Relaxed surfaces of HfNbN2 (R-3m)

Miller indices refer to the conventional cell with roughly a = 3.2 Å, c = 15.5 Å. A slab's termination, or an adsorbate's site, needn't be the most stable one. Unless it was free, the lattice is the bulk crystal's, which may come from another functional.

A (10-14) slab (7 Hf, 14 N and 7 Nb atoms), relaxed in r2SCAN with the first 12 atoms held:
28
Lattice="3.1631 0 0 0 6.3285 0 0 0 28.4781" pbc="T T F"
N 0 0.038 11.974
Hf 1.582 1.581 12.002
N 0 3.124 12.03
Nb 1.582 4.745 12.002
N 1.582 1.619 14.211
Hf 0 3.162 14.239
Nb 0 6.326 14.239
N 1.582 4.705 14.267
N 0 3.2 16.448
Nb 1.582 1.579 16.476
Hf 1.582 4.743 16.476
N 0 6.286 16.504
N 0 3.215 7.293
Hf 1.582 4.733 7.547
N 0 6.325 7.545
Nb 1.582 1.71 7.708
Nb 0 3.047 9.611
N 1.582 4.698 9.642
N 1.582 1.475 9.823
Hf 0 6.257 9.807
Hf 0 0.067 18.671
N 1.582 4.849 18.655
N 1.582 1.626 18.836
Nb 0 3.277 18.867
Nb 1.582 4.614 20.77
Hf 1.582 1.591 20.931
N 0 6.328 20.933
N 0 3.109 21.185
